Relaxed structures from a DFT study of gaseous BH2(NMe3); name: dihydrido(trimethylamine)boron

They can include metastable forms and fragments. An ion may have rearranged or come apart. Learned potentials proposed many of the starting structures.

The neutral form of BH2(NMe3) (1 B, 3 C, 11 H and 1 N atoms, doublet), relaxed in ωB97X-D3(BJ):
16
pbc="F F F"
B -0.57 -1.027 1.226
H -1.11 -1.984 0.727
H -1.089 -0.367 2.092
C -1.101 0.576 -0.665
N 0.02 -0.062 0.073
C 0.862 0.991 0.687
C 0.838 -0.857 -0.873
H -1.706 1.152 0.046
H -1.724 -0.212 -1.106
H -0.715 1.24 -1.458
H 1.676 0.507 1.24
H 1.268 1.658 -0.091
H 0.249 1.564 1.393
H 0.207 -1.639 -1.311
H 1.243 -0.208 -1.667
H 1.652 -1.333 -0.313

The cation of BH2(NMe3) (1 B, 3 C, 11 H and 1 N atoms, charge +1, singlet), relaxed in ωB97X-D3(BJ):
16
pbc="F F F"
B -1.138 -1.123 -0.1
H -2.228 -0.751 -0.391
H -0.829 -2.224 0.217
C -0.3 1.068 -1.011
N -0.04 -0.065 -0.064
C 1.324 -0.641 -0.302
C -0.149 0.423 1.361
H 0.481 1.83 -0.879
H -1.287 1.496 -0.799
H -0.274 0.685 -2.04
H 2.072 0.155 -0.184
H 1.506 -1.444 0.422
H 1.367 -1.043 -1.322
H 0.038 -0.413 2.049
H 0.607 1.205 1.515
H -1.152 0.841 1.528
